Relaxed structures from a DFT study of an ordered monolayer of the phosphonic acid C10H6F17O3P (R-PO(OH)2 → RPO3H* + H*, R = 1H,1H,2H,2H-perfluorodecyl, H* on a surface anion) on bare monoclinic HfO2(-111)

They can include metastable forms, forms that only their symmetry keeps from distorting, and reference structures, such as a clean host or a free molecule. Many lattices were held, and may come from another functional. Learned potentials proposed many of the starting structures, and made any amorphous part.

A slab (30 C, 51 F, 18 H, 24 Hf, 57 O and 3 P atoms), relaxed in rev-vdW-DF2 with the first 24 atoms held:
183
Lattice="-11.8704 0 0 -0.6602 -7.3552 0 0 0 42" pbc="T T F"
O -4.606 -4.181 1
O -10.211 -0.504 1
O -1.94 -6.94 1.448
O -7.545 -3.262 1.448
O -8.146 -6.856 1.553
O -1.881 -3.178 1.553
O -4.367 -6.727 1.949
Hf -3.089 -5.049 1.904
O -9.972 -3.049 1.949
Hf -8.694 -1.371 1.904
O -10.76 -5.368 2.136
O -4.494 -1.69 2.136
Hf -8.74 -4.799 2.16
Hf -2.475 -1.122 2.16
Hf -6.28 -7.26 2.445
Hf -11.952 -7.039 2.425
Hf -11.885 -3.583 2.445
Hf -5.687 -3.361 2.425
O -6.705 -5.257 2.943
O -0.44 -1.579 2.943
O -1.231 -5.147 3.154
O -6.836 -1.469 3.154
O -4.018 -4.295 3.492
O -9.623 -0.617 3.492
O -8.796 -4.444 4.129
O -2.54 -0.786 4.134
O -5.884 -7.192 4.504
O -11.503 -3.508 4.508
O -12.3 -7.08 4.731
O -6.028 -3.407 4.749
Hf -0.79 -1.646 5.05
Hf -7.046 -5.328 5.059
O -8.318 -6.929 5.194
Hf -0.94 -5.098 5.294
O -2.049 -3.262 5.256
Hf -6.547 -1.416 5.277
O -2.885 -5.691 5.524
Hf -4.001 -3.891 5.492
Hf -9.607 -0.169 5.464
O -8.475 -1.993 5.566
Hf -9.743 -3.572 5.75
Hf -4.141 -7.247 5.775
O -10.754 -5.524 6.038
O -4.452 -1.871 6.053
O -5.323 -5.449 6.296
O -10.892 -1.742 6.257
O -8.054 -4.487 6.641
O -1.764 -0.78 6.627
O -6.457 -0.927 7.295
O -0.948 -4.734 7.35
O -9.275 -0.093 7.615
O -3.673 -3.923 7.665
O -4.425 -7.264 7.915
O -10.142 -3.672 7.855
Hf -4.822 -1.992 8.115
Hf -11.062 -5.636 8.17
O -6.064 -3.552 8.423
Hf -10.493 -1.675 8.407
O -12.31 -7.225 8.475
Hf -4.994 -5.357 8.527
Hf -8.082 -4.121 8.664
O -0.581 -2.253 8.662
Hf -1.732 -0.485 8.669
O -6.895 -5.961 8.757
Hf -1.885 -3.765 8.908
O -8.455 -2.116 8.932
Hf -7.564 -0.156 8.864
O -3.059 -2.021 9.089
O -9.326 -5.673 9.276
O -2.916 -5.738 9.433
O -12.077 -4.8 9.819
O -5.787 -1.193 9.868
H -2.925 -5.843 10.411
H -6.25 -1.909 10.357
O -10.422 -1.361 10.493
H -11.744 -4.381 10.631
O -5.172 -5.095 10.67
O -7.463 -3.961 10.903
O -1.627 -0.694 10.856
O -1.988 -3.287 11.016
O -8.087 -0.343 10.976
H -4.35 -1.306 11.069
P -9.378 -0.979 11.539
P -6.371 -4.817 11.599
P -2.249 -1.886 11.609
H -7.632 -6.702 11.707
O -3.806 -1.609 11.849
H -10.859 -6.234 11.892
H -8.461 -2.917 11.874
O -6.978 -6.137 12.222
O -8.986 -2.238 12.411
C -10.864 -7.115 12.561
H -11.257 -0.064 12.639
H -5.38 -2.996 12.726
C -5.745 -3.977 13.071
C -1.597 -2.03 13.296
H -0.631 -1.505 13.338
H -4.855 -4.543 13.397
H -1.363 -3.1 13.403
F -10.305 -4.39 13.724
C -10.284 -6.764 13.93
H -9.19 -6.624 13.906
H -7.777 -3.647 13.883
F -3.009 -6.605 14.078
F -12.243 -5.391 14.063
H -3.574 -1.602 14.131
C -6.751 -3.829 14.233
C -10.902 -5.45 14.39
C -2.523 -1.613 14.444
F -6.353 -1.483 14.366
H -9.846 -0.199 14.661
H -6.766 -4.74 14.852
C -2.201 -0.256 15.019
C -6.366 -2.65 15.115
H -2.433 -2.337 15.265
F -0.885 -0.214 15.442
F -5.087 -2.826 15.608
F -5.055 -7.114 15.712
F -8.577 -2.234 15.833
C -10.762 -5.206 15.921
F -11.118 -2.842 15.857
C -3.796 -7.298 16.23
F -9.423 -5.07 16.18
F -0.994 -4.136 16.248
C -7.315 -2.421 16.336
F -3.503 -4.949 16.361
C -11.533 -3.971 16.505
F -7.095 -0.062 16.538
F -11.212 -6.326 16.565
F -3.137 -1.055 17.028
C -3.453 -6.075 17.136
F -7.299 -3.567 17.083
C -6.991 -1.206 17.282
F -2.191 -6.241 17.624
F -5.714 -1.341 17.735
F -5.686 -5.698 17.862
F -11.801 -1.426 18.032
C -11.353 -3.777 18.056
F -9.21 -0.918 18.091
F -10.027 -3.589 18.309
C -4.428 -5.893 18.357
F -1.621 -2.802 18.411
C -7.929 -1.059 18.539
F -4.159 -3.543 18.598
F -8.358 -6.045 18.733
F -11.762 -4.918 18.683
C -0.3 -2.578 18.66
F -4.404 -7.036 19.097
C -4.082 -4.701 19.317
F -7.829 -2.195 19.287
C -8.265 -7.188 19.474
F -2.811 -4.876 19.78
F -6.993 -7.329 19.942
F -6.311 -4.434 20.112
C -11.993 -2.393 20.212
F -0.533 -0.026 20.222
F -10.492 -6.871 20.258
F -10.667 -2.217 20.48
C -5.03 -4.578 20.563
F -2.25 -1.377 20.573
C -9.219 -7.036 20.716
F -0.548 -3.525 20.845
F -4.823 -2.21 20.802
C -0.923 -1.189 20.816
F -8.978 -4.667 20.935
F -4.929 -5.72 21.304
C -4.716 -3.372 21.509
F -8.486 -0.817 21.469
C -8.897 -5.824 21.654
F -3.445 -3.506 21.985
F -7.634 -5.968 22.153
F -6.937 -3.049 22.383
C -0.763 -1.002 22.364
F -11.128 -5.479 22.504
F -2.08 -7.23 22.72
F -11.334 -0.877 22.71
C -5.652 -3.227 22.756
C -9.846 -5.653 22.889
F -1.292 -2.042 23.04
F -5.25 -2.137 23.45
F -9.451 -4.551 23.567
F -5.568 -4.306 23.562
F -9.768 -6.719 23.713

A slab (30 C, 51 F, 18 H, 24 Hf, 57 O and 3 P atoms), relaxed in rev-vdW-DF2 with the first 24 atoms held:
183
Lattice="6.9255 11.0328 0 -5.6051 3.6776 0 0 0 42" pbc="T T F"
O -3.946 3.174 1
O 2.319 6.852 1
O -0.62 7.771 1.448
O 5.645 11.448 1.448
O -1.22 4.177 1.553
O -0.56 11.532 1.553
Hf -2.428 2.306 1.904
O 2.559 4.306 1.949
Hf -1.768 9.662 1.904
O 3.219 11.661 1.949
O -3.834 5.665 2.135
O 2.431 9.343 2.135
Hf -1.815 6.234 2.16
Hf 4.451 9.911 2.16
Hf 0.645 3.772 2.445
Hf -5.026 3.994 2.425
Hf 1.239 7.671 2.425
Hf 1.305 11.128 2.445
O 0.221 5.776 2.943
O 0.881 13.131 2.943
O -0.571 2.208 3.154
O 0.089 9.564 3.154
O -3.357 3.06 3.492
O 2.908 6.738 3.492
O -1.876 6.58 4.13
O 4.391 10.258 4.133
O 1.038 3.846 4.502
O 1.691 11.198 4.512
O -5.37 3.958 4.742
O 0.891 7.623 4.742
Hf -0.122 5.705 5.048
Hf 0.533 13.068 5.059
O -1.389 4.102 5.213
O 4.873 7.776 5.231
Hf -0.279 2.263 5.29
Hf 0.376 9.614 5.289
Hf -3.341 3.504 5.474
Hf 2.928 7.151 5.48
O -1.558 9.023 5.538
O -2.218 1.683 5.56
Hf -2.819 7.454 5.757
Hf 3.449 11.144 5.762
O 2.446 9.16 6.035
O -3.807 5.515 6.056
O 1.614 5.586 6.278
O 2.289 12.966 6.266
O -1.112 6.558 6.631
O 5.145 10.241 6.641
O -0.22 2.699 7.318
O 0.387 10.033 7.345
O -3.016 3.566 7.619
O 3.266 7.139 7.658
O -3.101 7.43 7.899
O 3.036 11.042 7.861
Hf 2.118 9.05 8.108
Hf -4.15 5.389 8.173
O -5.393 3.815 8.433
O 0.86 7.478 8.429
Hf 2.684 13.033 8.431
Hf 1.94 5.678 8.454
O 0.009 5.078 8.655
Hf -1.123 6.834 8.666
Hf 5.155 10.613 8.677
O 0.757 12.451 8.752
Hf -1.304 3.489 8.883
Hf -0.555 10.978 8.935
O -2.208 1.555 8.999
O 3.867 9.023 9.12
O -2.398 5.346 9.255
O -1.582 8.98 9.393
O 0.465 2.598 9.809
O 1.142 9.797 9.896
H 0.693 9.037 10.327
H -1.739 8.901 10.361
O 2.735 13.476 10.494
H 0.842 2.94 10.639
O 1.798 5.749 10.58
O -0.459 6.961 10.808
O -1.88 3.435 11
O 5.19 10.363 10.969
H 2.472 9.687 11.091
O -0.721 11.419 11.082
P 0.601 6.092 11.501
P -3.136 2.732 11.557
H -0.822 4.318 11.687
P 4.578 9.123 11.686
H 4.628 11.731 11.754
O 3.013 9.383 11.881
H -4.201 4.696 12.123
O -0.012 4.77 12.109
O 4.211 12.463 12.328
H 2.146 7.499 12.623
C -3.951 3.808 12.733
C 1.298 6.884 12.948
H -4.912 3.328 12.975
H 0.176 8.729 13.262
C 5.117 9.041 13.421
H 0.604 12.559 13.424
H 1.688 6.06 13.57
C 0.294 7.737 13.73
H -2.162 4.504 13.82
H -0.704 7.273 13.784
H 4.659 8.124 13.828
F -3.607 6.563 13.937
H 5.213 11.173 13.915
C -3.206 4.208 14.009
H 3.617 10.435 14.113
C 4.695 10.263 14.247
F 0.317 1.563 14.526
C -3.921 5.4 14.632
H -3.193 3.376 14.73
C 0.79 7.91 15.151
F 2.12 8.281 15.159
F -1.319 8.899 15.606
F 0.453 10.215 15.584
C 4.966 10.144 15.735
F 0.712 6.699 15.812
C 0.001 8.979 15.965
F 6.325 10.195 15.987
F -2.153 1.46 16.1
C -3.574 5.627 16.131
F -2.213 5.788 16.215
F 4.512 8.951 16.249
F 2.926 11.258 16.176
F 0.041 3.278 16.402
F 1.996 4.309 16.413
C 4.25 11.293 16.528
C 1.34 3.187 16.817
F -3.91 4.484 16.804
C 0.11 8.809 17.52
F 1.413 8.555 17.843
F 4.018 6.765 17.851
F -0.648 7.726 17.86
F 0.535 11.06 18.134
C 4.329 11.255 18.092
F 2.626 12.941 18.164
C -0.368 10.059 18.337
C 1.334 3.106 18.384
F 3.585 10.197 18.535
F 5.626 11.067 18.467
F -2.222 2.529 18.638
F -0.393 4.732 18.629
F 0.5 2.088 18.731
F 1.706 5.432 18.791
F -3.007 6.489 18.813
C 3.781 12.564 18.785
C 0.85 4.418 19.103
C -0.507 9.816 19.883
F -1.334 8.756 20.091
F -4.31 3.602 20.245
F 3.201 7.522 20.301
F 5.188 8.495 20.328
C 3.485 12.397 20.317
F 0.727 9.514 20.384
F 2.359 11.642 20.462
C 0.778 4.299 20.67
C 4.506 7.365 20.669
F 4.535 11.748 20.899
F 0.086 3.175 21.005
F -1.208 5.608 21.004
F 0.736 6.667 20.994
C -3.66 2.729 21.068
F 2.049 4.178 21.155
F -2.44 3.246 21.377
C 0.1 5.523 21.377
F 1.12 13.608 22.078
C -1.047 10.884 22.228
C 2.442 13.638 22.393
F 4.06 9.53 22.643
F -1.527 9.656 22.581
F 0.248 10.978 22.643
F -4.328 4.976 22.755
F 2.4 8.11 22.824
C 0.129 5.466 22.942
C 3.725 8.277 23.018
F 2.784 12.483 23.04
C -4.271 3.786 23.399
F -0.482 4.35 23.393
F 1.39 5.49 23.419
F -0.534 6.548 23.414
F -3.084 3.68 24.028
F -5.253 3.75 24.327
F 3.99 8.131 24.337

A slab (30 C, 51 F, 18 H, 24 Hf, 57 O and 3 P atoms), relaxed in rev-vdW-DF2 with the first 24 atoms held:
183
Lattice="-11.8704 0 0 -0.6602 -7.3552 0 0 0 42" pbc="T T F"
O -4.606 -4.181 1
O -10.211 -0.504 1
O -1.94 -6.94 1.448
O -7.545 -3.262 1.448
O -8.146 -6.856 1.553
O -1.881 -3.178 1.553
O -4.367 -6.727 1.949
Hf -3.089 -5.049 1.904
O -9.972 -3.049 1.949
Hf -8.694 -1.371 1.904
O -10.76 -5.368 2.135
O -4.494 -1.69 2.135
Hf -8.74 -4.799 2.16
Hf -2.475 -1.122 2.16
Hf -6.28 -7.26 2.445
Hf -11.952 -7.039 2.425
Hf -11.885 -3.583 2.445
Hf -5.687 -3.361 2.425
O -6.705 -5.257 2.943
O -0.44 -1.579 2.943
O -1.231 -5.147 3.154
O -6.836 -1.469 3.154
O -4.018 -4.295 3.492
O -9.623 -0.617 3.492
O -8.798 -4.47 4.134
O -2.541 -0.77 4.13
O -5.896 -7.17 4.511
O -11.494 -3.526 4.503
O -12.297 -7.086 4.747
O -6.035 -3.413 4.733
Hf -7.047 -5.324 5.059
Hf -0.793 -1.651 5.057
O -8.318 -6.94 5.242
O -2.054 -3.256 5.215
Hf -0.938 -5.103 5.274
Hf -6.556 -1.417 5.273
Hf -4 -3.854 5.475
O -8.488 -2.02 5.519
Hf -9.606 -0.216 5.49
O -2.878 -5.669 5.557
Hf -4.14 -7.243 5.765
Hf -9.739 -3.583 5.765
O -4.514 -1.842 6.022
O -10.712 -5.555 6.052
O -5.283 -5.414 6.309
O -10.929 -1.78 6.265
O -8.018 -4.471 6.637
O -1.803 -0.801 6.635
O -0.874 -4.674 7.303
O -6.576 -1.033 7.337
O -3.669 -3.725 7.65
O -9.291 -0.269 7.663
O -10.028 -3.599 7.885
O -3.876 -0.007 7.872
Hf -11.075 -5.688 8.122
Hf -4.876 -1.946 8.123
O -12.346 -7.236 8.393
Hf -4.898 -5.343 8.471
O -6.054 -3.561 8.501
Hf -10.629 -1.703 8.47
O -0.693 -2.281 8.644
O -6.832 -5.941 8.746
Hf -8.025 -4.177 8.691
Hf -1.794 -0.4 8.67
O -2.887 -5.784 8.945
Hf -1.92 -3.902 8.883
Hf -7.508 -0.101 8.95
O -9.315 -5.72 9.062
O -8.513 -2.084 9.416
O -3.115 -1.979 9.37
O -12.023 -4.786 9.761
O -5.81 -1.077 9.775
H -3.499 -1.993 10.341
H -8.601 -2.176 10.391
O -10.749 -1.482 10.572
O -4.766 -4.932 10.686
H -11.757 -4.654 10.687
H -5.606 -1.472 10.656
O -7.951 -4.401 10.847
O -1.268 -0.551 10.788
O -2.423 -4.033 11.006
O -8.396 -6.984 11.061
O -4.362 -2.492 11.447
P -3.901 -3.946 11.536
P -0.116 -1.281 11.478
P -7.985 -5.665 11.739
H -5.836 -5.585 11.709
H -1.355 -3.164 11.693
O -0.54 -2.679 12.084
O -6.549 -5.84 12.387
H -11.945 -6.682 12.575
H -9.713 -4.463 12.776
C -11.43 -0.365 12.918
C -9.131 -5.34 13.107
H -9.83 -6.185 13.152
H -10.447 -0.775 13.205
C -3.901 -4.362 13.312
H -4.338 -5.354 13.5
H -2.844 -4.399 13.618
H -4.333 -2.27 13.679
H -1.567 -0.205 13.795
H -5.728 -3.318 13.927
C -4.639 -3.248 14.076
C -0.53 -0.42 14.106
F -0.903 -5.471 14.539
C -8.52 -5.094 14.501
H -7.447 -4.86 14.452
H -0.515 -1.413 14.578
F -8.75 -2.728 14.666
F -10.566 -3.946 14.982
C -0.787 -6.723 15.121
H -8.622 -5.994 15.125
C -9.205 -3.93 15.198
F -11.328 -6.882 15.474
C -4.363 -3.239 15.562
F -4.234 -0.875 15.657
F -3.002 -3.285 15.806
F -6.23 -1.811 15.885
F -2.91 -6.355 16.073
F -4.93 -4.335 16.176
C -4.908 -1.929 16.228
C -1.64 -6.726 16.428
C -8.966 -3.937 16.741
F -1.023 -0.653 16.903
F -0.833 -4.568 17.019
F -7.616 -4.009 16.953
F -8.893 -1.589 17.115
F -9.531 -5.088 17.222
F -10.867 -2.585 17.236
C -9.542 -2.713 17.536
C -1.112 -5.784 17.568
C -4.765 -1.812 17.786
F -5.346 -6.783 17.872
F -6.674 -0.392 18.029
F -11.829 -6.328 18.055
F -3.435 -1.864 18.091
F -3.251 -5.024 18.325
F -5.396 -2.875 18.362
C -5.364 -0.489 18.398
C -2.093 -5.583 18.777
C -9.396 -2.833 19.099
F -2.36 -6.819 19.293
F -1.234 -3.442 19.36
F -8.074 -3.001 19.394
F -10.08 -3.939 19.509
F -9.237 -0.487 19.513
F -11.254 -1.417 19.584
C -1.538 -4.651 19.916
C -9.939 -1.591 19.899
C -5.296 -0.406 19.969
F -7.761 -6.184 20.11
F -5.689 -5.395 20.111
F -12.275 -5.206 20.433
F -4 -0.562 20.363
F -6.039 -1.424 20.489
C -6.491 -6.404 20.561
F -3.616 -3.709 20.626
C -2.541 -4.405 21.099
C -9.82 -1.723 21.46
F -2.958 -5.615 21.571
F -1.414 -2.432 21.827
F -8.504 -1.886 21.781
F -10.273 -6.745 21.936
F -10.51 -2.828 21.868
F -11.66 -0.249 21.931
C -6.524 -6.343 22.128
F -6.259 -3.948 22.293
C -1.95 -3.594 22.299
C -10.358 -0.486 22.26
F -8.306 -4.748 22.374
F -7.364 -7.306 22.604
F -5.274 -6.572 22.619
C -7.02 -4.979 22.718
F -0.976 -4.331 22.906
F -3.89 -2.313 22.928
C -2.986 -3.195 23.403
C -10.308 -0.639 23.817
F -3.634 -4.281 23.878
F -6.941 -5.048 24.066
F -11.119 -1.635 24.234
F -9.052 -0.887 24.247
F -11.393 -6.834 24.368
F -2.313 -2.612 24.421

A slab (10 C, 17 F, 6 H, 12 Hf, 27 O and 1 P atoms), relaxed in rev-vdW-DF2 with the first 12 atoms held:
73
Lattice="6.2653 3.6776 0 -5.6051 3.6776 0 0 0 42" pbc="T T F"
O -3.946 3.174 1
O 4.985 4.093 1.448
O -1.22 4.177 1.553
Hf -2.428 2.306 1.904
O 2.559 4.306 1.949
O 1.771 1.988 2.136
Hf 3.791 2.556 2.16
Hf 0.645 3.773 2.445
Hf -5.026 3.994 2.425
O 0.221 5.776 2.943
O -0.571 2.208 3.154
O -3.358 3.061 3.492
O 3.719 2.885 4.123
O 1.029 3.829 4.506
O 0.244 0.279 4.739
Hf -0.121 5.709 5.049
Hf -0.278 2.252 5.301
O -1.379 4.098 5.266
O -2.219 1.676 5.511
Hf -3.333 3.478 5.485
Hf 2.787 3.79 5.742
O 1.804 1.813 6.077
O 1.63 5.597 6.255
O 4.497 2.942 6.582
O -0.287 2.591 7.366
O -2.994 3.435 7.685
O 2.484 3.742 7.883
Hf 1.462 1.649 8.16
O -0.025 5.084 8.412
O -5.403 3.773 8.453
Hf 1.924 5.666 8.477
Hf 4.449 3.185 8.625
Hf -1.196 3.575 8.952
O -2.4 5.317 9.214
O -2.303 1.645 9.448
O 0.473 2.483 9.78
H 3.968 5.092 10.404
O 1.522 5.454 10.536
H 0.786 2.818 10.639
O 4.972 3.131 10.681
O -0.72 4.275 11.049
P 0.109 5.561 11.225
H 0.62 0.453 12.193
H -3.772 3.033 12.89
C -4.8 3.409 13.007
C 0.453 5.926 12.953
F 1.761 2.411 13.368
H -0.506 6.205 13.418
H 0.832 5.032 13.468
C 0.704 0.497 14.306
F -0.519 1.144 14.381
F -2.575 4.61 14.436
C 1.823 1.577 14.466
F 2.918 4.34 14.911
F -4.832 3.319 15.384
F 0.582 3.192 15.688
C 1.737 2.461 15.758
F 4.104 2.775 15.955
C 2.928 3.466 15.966
F -2.259 2.513 16.453
F 1.679 1.635 16.84
C 2.852 4.277 17.314
F 1.655 4.929 17.364
F -1.073 0.983 17.547
C -2.264 1.651 17.511
F -1.144 4.406 18.029
F 2.92 3.388 18.347
C -2.386 2.503 18.823
F -3.545 3.223 18.788
C -1.22 3.523 19.049
F -0.033 2.889 19.172
F -2.411 1.671 19.904
F -1.466 4.204 20.191

A slab (10 C, 17 F, 6 H, 12 Hf, 27 O and 1 P atoms), relaxed in rev-vdW-DF2 with the first 12 atoms held:
73
Lattice="6.2653 3.6776 0 -5.6051 3.6776 0 0 0 42" pbc="T T F"
O -3.946 3.174 1
O 4.985 4.093 1.448
O -1.22 4.177 1.553
Hf -2.428 2.306 1.904
O 2.559 4.306 1.949
O 1.771 1.988 2.136
Hf 3.791 2.556 2.16
Hf 0.645 3.773 2.445
Hf -5.026 3.994 2.425
O 0.221 5.776 2.943
O -0.571 2.208 3.154
O -3.358 3.061 3.492
O 3.728 2.891 4.135
O 1.035 3.855 4.505
O 0.224 0.253 4.745
Hf -0.126 5.702 5.055
O -1.389 4.093 5.226
Hf -0.284 2.251 5.274
O -2.224 1.67 5.534
Hf -3.333 3.489 5.482
Hf 2.791 3.758 5.775
O 1.77 1.816 6.005
O 1.635 5.584 6.294
O 4.479 2.87 6.642
O -0.219 2.661 7.315
O -3.041 3.678 7.662
O 2.374 3.567 7.915
Hf 1.411 1.697 8.145
Hf 1.935 5.626 8.426
O -2.222 1.569 8.59
O -5.411 3.763 8.602
Hf 4.475 3.242 8.688
O -0.051 5.057 8.717
Hf -1.281 3.391 8.943
O -2.473 5.23 9.549
O 0.49 2.549 9.843
H 3.047 1.821 10.487
O 2.131 5.439 10.481
H 0.228 2.026 10.624
O 4.124 3.823 10.755
O -1.85 2.753 10.946
P 3.503 5.194 11.173
H 1.894 3.346 12.21
C 3.132 5.018 12.927
C 1.968 4.014 13.083
H 1.005 4.539 13.159
F 1.004 1.278 13.37
H -3.387 2.321 13.356
H 4.046 4.658 13.423
F 3.348 2.444 14.217
C 2.153 3.143 14.304
C 1.012 2.09 14.488
F -0.178 2.764 14.523
F 0.658 6.616 14.917
F 2.22 3.918 15.441
F -3.311 4.14 15.658
C 1.129 1.175 15.758
F -1.233 0.813 15.923
C -0.043 0.147 15.96
F -0.447 4.788 16.452
F 1.19 1.977 16.857
C 0.692 6.709 17.319
F 1.901 6.08 17.384
C -0.444 5.642 17.516
F 3.965 2.621 17.562
F -1.535 2.875 18.021
F -0.062 0.247 18.346
F 0.858 4.075 18.777
C -0.307 4.784 18.821
C -1.463 3.752 19.046
F -2.655 4.374 19.176
F -0.284 5.609 19.907
F -1.206 3.067 20.183

A slab (10 C, 17 F, 6 H, 12 Hf, 27 O and 1 P atoms), relaxed in rev-vdW-DF2 with the first 12 atoms held:
73
Lattice="6.2653 3.6776 0 -5.6051 3.6776 0 0 0 42" pbc="T T F"
O -3.946 3.174 1
O 4.985 4.093 1.448
O -1.22 4.177 1.553
Hf -2.428 2.306 1.904
O 2.559 4.306 1.949
O 1.771 1.988 2.136
Hf 3.791 2.556 2.16
Hf 0.645 3.773 2.445
Hf -5.026 3.994 2.425
O 0.221 5.776 2.943
O -0.571 2.208 3.154
O -3.358 3.061 3.492
O 3.73 2.892 4.136
O 1.036 3.857 4.505
O 0.224 0.249 4.746
Hf -0.125 5.701 5.058
O -1.392 4.093 5.221
Hf -0.284 2.251 5.27
O -2.224 1.668 5.531
Hf -3.333 3.485 5.483
Hf 2.791 3.758 5.778
O 1.771 1.815 5.997
O 1.635 5.581 6.307
O 4.482 2.868 6.65
O -0.222 2.666 7.3
O -3.037 3.68 7.66
O 2.374 3.567 7.911
Hf 1.407 1.697 8.134
Hf 1.936 5.615 8.445
O -2.225 1.565 8.593
O -5.402 3.749 8.593
Hf 4.482 3.248 8.693
O -0.046 5.059 8.735
Hf -1.291 3.405 8.926
O -2.476 5.265 9.544
O 0.451 2.528 9.787
H 2.999 1.822 10.485
O 2.164 5.39 10.519
H 0.274 2.099 10.642
O 4.237 3.863 10.794
O -1.867 2.811 10.918
P 3.556 5.206 11.188
F 1.734 2.993 12.043
C 3.338 5.179 13.004
F 0.745 1.049 13.185
H 2.471 5.819 13.23
H -2.04 2.008 13.415
C 1.882 3.146 13.408
H 4.009 3.134 13.352
C 3.209 3.811 13.693
F 0.825 3.931 13.827
F -2.743 4.705 13.849
C 1.67 1.692 13.971
H 3.306 3.928 14.785
F 0.811 6.779 15.216
C 1.157 1.576 15.443
F -0.091 2.129 15.504
F -3.329 3.179 15.875
C -4.549 3.782 15.986
F 1.999 2.279 16.264
F 1.598 4.967 17.241
F -0.485 5.712 17.408
C -5.001 3.659 17.485
F -0.434 0.83 17.731
C 0.794 5.882 17.86
F -3.947 4.008 18.279
F 0.289 3.283 19.08
C 0.828 5.597 19.4
F -1.339 4.61 19.739
C -0.017 4.358 19.844
F 2.12 5.374 19.772
F 0.35 6.685 20.074
F 0.268 4.073 21.132
